Relaxed structures from a DFT study of these cases, among others:
- a bilayer of α-In2Se3-type Ga2Se3 (fourfold side down) in AbBcA BaAcB stacking; sites lettered from the bottom, anions in capitals
- a bilayer of α-In2Se3-type Ga2Se3 (fourfold side down) in AbBcA CbBaC stacking; sites lettered from the bottom, anions in capitals
- a bilayer of α-In2Se3-type Ga2Se3 (fourfold side down) midway between AbBcA BaAcB and AbBcA CbBaC stacking; sites lettered from the bottom, anions in capitals
- a bilayer of α-In2Se3-type Ga2Se3 (fourfold side down) in AbBcA AcCbA stacking; sites lettered from the bottom, anions in capitals
- a bilayer of α-In2Se3-type Ga2Se3 (fourfold side down) sliding from AbBcA BaAcB to AbBcA CbBaC stacking; sites lettered from the bottom, anions in capitals
- a bilayer of α-In2Se3-type Ga2Se3 (fourfold side down) with its upper layer shifted 1/6 of the cell's long diagonal from AbBcA AcCbA stacking; sites lettered from the bottom, anions in capitals
- a bilayer of α-In2Se3-type Ga2Se3 (fourfold side down) with its upper layer shifted 5/12 of the cell's long diagonal from AbBcA AcCbA stacking; sites lettered from the bottom, anions in capitals
- a bilayer of α-In2Se3-type Ga2Se3 (fourfold side down) with its upper layer shifted 7/12 of the cell's long diagonal from AbBcA AcCbA stacking; sites lettered from the bottom, anions in capitals

They can include metastable forms, forms that only their symmetry keeps from distorting, and reference structures, such as a clean host or a free molecule. Many lattices were held, and may come from another functional.

A free-standing sheet (4 Ga and 6 Se atoms), relaxed in r2SCAN+rVV10:
10
Lattice="3.2704 -1.8882 0 3.2704 1.8882 0 0 0 30" pbc="T T F"
Se 0 0 6.729
Ga 2.18 0 7.862
Se 2.18 0 10.185
Ga 4.361 0 11.785
Se 0 0 13.021
Se 0 0 16.98
Ga 4.361 0 18.113
Se 4.361 0 20.437
Ga 2.18 0 22.037
Se 0 0 23.271

A free-standing sheet (4 Ga and 6 Se atoms), relaxed in r2SCAN+rVV10 with the layers' lateral shift held:
10
Lattice="3.2704 -1.8882 0 3.2704 1.8882 0 0 0 30" pbc="T T F"
Se 0.149 0 6.952
Ga 2.329 0 8.084
Se 2.174 0 10.402
Ga 4.22 0 12.014
Se 6.39 0 13.247
Se 1.215 0 16.758
Ga 5.57 0 17.89
Se 5.428 0 20.209
Ga 3.155 0 21.815
Se 0.984 0 23.048

A free-standing sheet (4 Ga and 6 Se atoms), relaxed in r2SCAN+rVV10:
10
Lattice="3.2704 -1.8882 0 3.2704 1.8882 0 0 0 30" pbc="T T F"
Se 0 0 7.072
Ga 2.18 0 8.204
Se 2.18 0 10.528
Ga 4.361 0 12.128
Se 0 0 13.362
Se 2.18 0 16.638
Ga 0 0 17.77
Se 0 0 20.094
Ga 4.361 0 21.695
Se 2.18 0 22.928

A free-standing sheet (4 Ga and 6 Se atoms), relaxed in r2SCAN+rVV10 with the layers' lateral shift held:
10
Lattice="3.2704 -1.8882 0 3.2704 1.8882 0 0 0 30" pbc="T T F"
Se 6.525 0 7.055
Ga 2.166 0 8.188
Se 2.178 0 10.511
Ga 4.374 0 12.111
Se 0.02 0 13.345
Se 2.683 0 16.656
Ga 0.503 0 17.787
Se 0.552 0 20.11
Ga 4.946 0 21.711
Se 2.763 0 22.944

A free-standing sheet (4 Ga and 6 Se atoms), relaxed in r2SCAN+rVV10 with the layers' lateral shift held:
10
Lattice="3.2704 -1.8882 0 3.2704 1.8882 0 0 0 30" pbc="T T F"
Se 6.536 0 7.025
Ga 2.175 0 8.157
Se 2.18 0 10.481
Ga 4.364 0 12.08
Se 0.007 0 13.314
Se 3.266 0 16.687
Ga 1.084 0 17.818
Se 1.093 0 20.142
Ga 5.455 0 21.741
Se 3.274 0 22.975

A free-standing sheet (4 Ga and 6 Se atoms), relaxed in r2SCAN+rVV10 with the layers' lateral shift held:
10
Lattice="3.2704 -1.8882 0 3.2704 1.8882 0 0 0 30" pbc="T T F"
Se 0.033 0 7.045
Ga 2.213 0 8.177
Se 2.177 0 10.501
Ga 4.329 0 12.1
Se 6.509 0 13.335
Se 3.83 0 16.666
Ga 1.646 0 17.798
Se 1.634 0 20.122
Ga 5.984 0 21.722
Se 3.804 0 22.955

A free-standing sheet (4 Ga and 6 Se atoms), relaxed in r2SCAN+rVV10:
10
Lattice="3.2704 -1.8882 0 3.2704 1.8882 0 0 0 30" pbc="T T F"
Se 0 0 7.072
Ga 2.18 0 8.204
Se 2.18 0 10.528
Ga 4.361 0 12.127
Se 0 0 13.361
Se 4.361 0 16.639
Ga 2.18 0 17.771
Se 2.18 0 20.095
Ga 0 0 21.695
Se 4.361 0 22.929

A free-standing sheet (4 Ga and 6 Se atoms), relaxed in r2SCAN+rVV10 with the layers' lateral shift held:
10
Lattice="3.2704 -1.8882 0 3.2704 1.8882 0 0 0 30" pbc="T T F"
Se 6.434 0 6.927
Ga 2.073 0 8.06
Se 2.191 0 10.38
Ga 4.463 0 11.985
Se 0.102 0 13.22
Se 5.327 0 16.783
Ga 3.152 0 17.915
Se 3.286 0 20.235
Ga 1.205 0 21.842
Se 5.562 0 23.074

A free-standing sheet (4 Ga and 6 Se atoms), relaxed in rev-vdW-DF2:
10
Lattice="3.2977 -1.9039 0 3.2977 1.9039 0 0 0 30" pbc="T T F"
Se 0 0 6.709
Ga 2.198 0 7.862
Se 2.198 0 10.217
Ga 4.397 0 11.815
Se 0 0 13.074
Se 0 0 16.928
Ga 4.397 0 18.082
Se 4.397 0 20.437
Ga 2.198 0 22.037
Se 0 0 23.293

A free-standing sheet (4 Ga and 6 Se atoms), relaxed in rev-vdW-DF2 with the layers' lateral shift held:
10
Lattice="3.2977 -1.9039 0 3.2977 1.9039 0 0 0 30" pbc="T T F"
Se 0.178 0 6.946
Ga 2.376 0 8.099
Se 2.184 0 10.445
Ga 4.235 0 12.06
Se 6.416 0 13.316
Se 1.289 0 16.691
Ga 5.681 0 17.846
Se 5.453 0 20.189
Ga 3.124 0 21.803
Se 0.942 0 23.057

A free-standing sheet (4 Ga and 6 Se atoms), relaxed in rev-vdW-DF2:
10
Lattice="3.2977 -1.9039 0 3.2977 1.9039 0 0 0 30" pbc="T T F"
Se 0 0 7.055
Ga 2.198 0 8.207
Se 2.198 0 10.563
Ga 4.397 0 12.16
Se 0 0 13.418
Se 2.198 0 16.582
Ga 0 0 17.736
Se 0 0 20.092
Ga 4.397 0 21.692
Se 2.198 0 22.948

A free-standing sheet (4 Ga and 6 Se atoms), relaxed in rev-vdW-DF2 with the layers' lateral shift held:
10
Lattice="3.2977 -1.9039 0 3.2977 1.9039 0 0 0 30" pbc="T T F"
Se 6.538 0 7.03
Ga 2.141 0 8.182
Se 2.205 0 10.537
Ga 4.449 0 12.136
Se 0.056 0 13.394
Se 2.689 0 16.607
Ga 0.491 0 17.761
Se 0.561 0 20.115
Ga 5.001 0 21.718
Se 2.8 0 22.973

A free-standing sheet (4 Ga and 6 Se atoms), relaxed in rev-vdW-DF2 with the layers' lateral shift held:
10
Lattice="3.2977 -1.9039 0 3.2977 1.9039 0 0 0 30" pbc="T T F"
Se 6.57 0 6.995
Ga 2.172 0 8.146
Se 2.202 0 10.502
Ga 4.42 0 12.099
Se 0.026 0 13.358
Se 3.282 0 16.643
Ga 1.081 0 17.796
Se 1.104 0 20.152
Ga 5.512 0 21.752
Se 3.312 0 23.008

A free-standing sheet (4 Ga and 6 Se atoms), relaxed in rev-vdW-DF2 with the layers' lateral shift held:
10
Lattice="3.2977 -1.9039 0 3.2977 1.9039 0 0 0 30" pbc="T T F"
Se 0.039 0 7.028
Ga 2.237 0 8.18
Se 2.194 0 10.536
Ga 4.361 0 12.132
Se 6.559 0 13.391
Se 3.901 0 16.61
Ga 1.699 0 17.763
Se 1.64 0 20.118
Ga 5.997 0 21.72
Se 3.801 0 22.976

A free-standing sheet (4 Ga and 6 Se atoms), relaxed in rev-vdW-DF2:
10
Lattice="3.2977 -1.9039 0 3.2977 1.9039 0 0 0 30" pbc="T T F"
Se 0 0 7.059
Ga 2.198 0 8.21
Se 2.198 0 10.567
Ga 4.397 0 12.162
Se 0 0 13.421
Se 4.397 0 16.58
Ga 2.198 0 17.732
Se 2.198 0 20.088
Ga 0 0 21.688
Se 4.397 0 22.945

A free-standing sheet (4 Ga and 6 Se atoms), relaxed in rev-vdW-DF2 with the layers' lateral shift held:
10
Lattice="3.2977 -1.9039 0 3.2977 1.9039 0 0 0 30" pbc="T T F"
Se 6.476 0 6.908
Ga 2.078 0 8.06
Se 2.216 0 10.411
Ga 4.507 0 12.014
Se 0.112 0 13.273
Se 5.346 0 16.729
Ga 3.155 0 17.883
Se 3.319 0 20.233
Ga 1.236 0 21.844
Se 5.631 0 23.098

A free-standing sheet (4 Ga and 6 Se atoms), relaxed in optB86b-vdW:
10
Lattice="3.2911 -1.9001 0 3.2911 1.9001 0 0 0 30" pbc="T T F"
Se 0 0 6.715
Ga 2.194 0 7.869
Se 2.194 0 10.221
Ga 4.388 0 11.818
Se 0 0 13.078
Se 0 0 16.923
Ga 4.388 0 18.08
Se 4.388 0 20.432
Ga 2.194 0 22.031
Se 0 0 23.287

A free-standing sheet (4 Ga and 6 Se atoms), relaxed in optB86b-vdW with the layers' lateral shift held:
10
Lattice="3.2911 -1.9001 0 3.2911 1.9001 0 0 0 30" pbc="T T F"
Se 0.172 0 6.948
Ga 2.367 0 8.103
Se 2.179 0 10.446
Ga 4.232 0 12.059
Se 6.409 0 13.316
Se 1.288 0 16.691
Ga 5.672 0 17.848
Se 5.439 0 20.188
Ga 3.117 0 21.8
Se 0.939 0 23.055

A free-standing sheet (4 Ga and 6 Se atoms), relaxed in optB86b-vdW:
10
Lattice="3.2911 -1.9001 0 3.2911 1.9001 0 0 0 30" pbc="T T F"
Se 0 0 7.056
Ga 2.194 0 8.21
Se 2.194 0 10.563
Ga 4.388 0 12.16
Se 0 0 13.418
Se 2.194 0 16.582
Ga 0 0 17.738
Se 0 0 20.091
Ga 4.388 0 21.69
Se 2.194 0 22.946

A free-standing sheet (4 Ga and 6 Se atoms), relaxed in optB86b-vdW with the layers' lateral shift held:
10
Lattice="3.2911 -1.9001 0 3.2911 1.9001 0 0 0 30" pbc="T T F"
Se 6.525 0 7.032
Ga 2.137 0 8.186
Se 2.202 0 10.538
Ga 4.44 0 12.136
Se 0.055 0 13.395
Se 2.683 0 16.606
Ga 0.489 0 17.762
Se 0.561 0 20.114
Ga 4.991 0 21.714
Se 2.794 0 22.97

A free-standing sheet (4 Ga and 6 Se atoms), relaxed in optB86b-vdW with the layers' lateral shift held:
10
Lattice="3.2911 -1.9001 0 3.2911 1.9001 0 0 0 30" pbc="T T F"
Se 6.558 0 6.996
Ga 2.169 0 8.15
Se 2.197 0 10.503
Ga 4.41 0 12.099
Se 0.024 0 13.359
Se 3.274 0 16.643
Ga 1.077 0 17.798
Se 1.103 0 20.151
Ga 5.502 0 21.75
Se 3.306 0 23.006

A free-standing sheet (4 Ga and 6 Se atoms), relaxed in optB86b-vdW with the layers' lateral shift held:
10
Lattice="3.2911 -1.9001 0 3.2911 1.9001 0 0 0 30" pbc="T T F"
Se 0.039 0 7.029
Ga 2.233 0 8.183
Se 2.189 0 10.536
Ga 4.352 0 12.131
Se 6.546 0 13.391
Se 3.892 0 16.61
Ga 1.695 0 17.765
Se 1.636 0 20.117
Ga 5.986 0 21.717
Se 3.795 0 22.974

A free-standing sheet (4 Ga and 6 Se atoms), relaxed in optB86b-vdW:
10
Lattice="3.2911 -1.9001 0 3.2911 1.9001 0 0 0 30" pbc="T T F"
Se 0 0 7.059
Ga 2.194 0 8.213
Se 2.194 0 10.567
Ga 4.388 0 12.161
Se 0 0 13.421
Se 4.388 0 16.58
Ga 2.194 0 17.735
Se 2.194 0 20.088
Ga 0 0 21.687
Se 4.388 0 22.943

A free-standing sheet (4 Ga and 6 Se atoms), relaxed in optB86b-vdW with the layers' lateral shift held:
10
Lattice="3.2911 -1.9001 0 3.2911 1.9001 0 0 0 30" pbc="T T F"
Se 6.458 0 6.914
Ga 2.07 0 8.068
Se 2.213 0 10.416
Ga 4.502 0 12.018
Se 0.115 0 13.277
Se 5.336 0 16.725
Ga 3.148 0 17.881
Se 3.315 0 20.227
Ga 1.232 0 21.836
Se 5.618 0 23.091

A free-standing sheet (4 Ga and 6 Se atoms), relaxed in LDA:
10
Lattice="3.2352 -1.8678 0 3.2352 1.8678 0 0 0 30" pbc="T T F"
Se 0 0 6.837
Ga 2.157 0 7.972
Se 2.157 0 10.291
Ga 4.314 0 11.854
Se 0 0 13.096
Se 0 0 16.905
Ga 4.314 0 18.042
Se 4.314 0 20.362
Ga 2.157 0 21.927
Se 0 0 23.165

A free-standing sheet (4 Ga and 6 Se atoms), relaxed in LDA with the layers' lateral shift held:
10
Lattice="3.2352 -1.8678 0 3.2352 1.8678 0 0 0 30" pbc="T T F"
Se 0.105 0 7.048
Ga 2.262 0 8.183
Se 2.146 0 10.499
Ga 4.22 0 12.068
Se 6.365 0 13.309
Se 1.193 0 16.694
Ga 5.503 0 17.832
Se 5.364 0 20.147
Ga 3.133 0 21.717
Se 0.983 0 22.955

A free-standing sheet (4 Ga and 6 Se atoms), relaxed in LDA:
10
Lattice="3.2352 -1.8678 0 3.2352 1.8678 0 0 0 30" pbc="T T F"
Se 0 0 7.214
Ga 2.157 0 8.35
Se 2.157 0 10.669
Ga 4.314 0 12.232
Se 0 0 13.474
Se 2.157 0 16.526
Ga 0 0 17.664
Se 0 0 19.984
Ga 4.314 0 21.55
Se 2.157 0 22.788

A free-standing sheet (4 Ga and 6 Se atoms), relaxed in LDA with the layers' lateral shift held:
10
Lattice="3.2352 -1.8678 0 3.2352 1.8678 0 0 0 30" pbc="T T F"
Se 6.423 0 7.188
Ga 2.11 0 8.323
Se 2.162 0 10.642
Ga 4.356 0 12.206
Se 0.047 0 13.448
Se 2.648 0 16.553
Ga 0.492 0 17.691
Se 0.55 0 20.01
Ga 4.896 0 21.577
Se 2.737 0 22.814

A free-standing sheet (4 Ga and 6 Se atoms), relaxed in LDA with the layers' lateral shift held:
10
Lattice="3.2352 -1.8678 0 3.2352 1.8678 0 0 0 30" pbc="T T F"
Se 6.454 0 7.149
Ga 2.141 0 8.285
Se 2.157 0 10.604
Ga 4.328 0 12.167
Se 0.018 0 13.41
Se 3.224 0 16.592
Ga 1.065 0 17.729
Se 1.083 0 20.049
Ga 5.402 0 21.615
Se 3.245 0 22.853

A free-standing sheet (4 Ga and 6 Se atoms), relaxed in LDA with the layers' lateral shift held:
10
Lattice="3.2352 -1.8678 0 3.2352 1.8678 0 0 0 30" pbc="T T F"
Se 0.026 0 7.185
Ga 2.182 0 8.32
Se 2.153 0 10.639
Ga 4.29 0 12.201
Se 6.447 0 13.445
Se 3.814 0 16.557
Ga 1.653 0 17.693
Se 1.611 0 20.014
Ga 5.896 0 21.58
Se 3.741 0 22.818

A free-standing sheet (4 Ga and 6 Se atoms), relaxed in LDA:
10
Lattice="3.2352 -1.8678 0 3.2352 1.8678 0 0 0 30" pbc="T T F"
Se 0 0 7.218
Ga 2.157 0 8.354
Se 2.157 0 10.674
Ga 4.314 0 12.234
Se 0 0 13.478
Se 4.314 0 16.523
Ga 2.157 0 17.66
Se 2.157 0 19.981
Ga 0 0 21.546
Se 4.314 0 22.785

A free-standing sheet (4 Ga and 6 Se atoms), relaxed in LDA with the layers' lateral shift held:
10
Lattice="3.2352 -1.8678 0 3.2352 1.8678 0 0 0 30" pbc="T T F"
Se 6.401 0 7.019
Ga 2.088 0 8.154
Se 2.166 0 10.472
Ga 4.376 0 12.037
Se 0.067 0 13.279
Se 5.309 0 16.723
Ga 3.157 0 17.86
Se 3.25 0 20.178
Ga 1.152 0 21.746
Se 5.464 0 22.984

A free-standing sheet (4 Ga and 6 Se atoms), relaxed in r2SCAN+rVV10 with the layers' lateral shift held:
10
Lattice="3.2704 -1.8882 0 3.2704 1.8882 0 0 0 30" pbc="T T F"
Se 3.256 1.799 6.995
Ga 2.166 -0.089 8.127
Se 2.18 0.007 10.449
Ga 4.372 0.083 12.053
Se 3.287 -1.801 13.286
Se 3.27 0.372 16.716
Ga 1.088 0.376 17.848
Se 1.096 0.487 20.169
Ga 5.449 0.565 21.773
Se 3.268 0.559 23.006
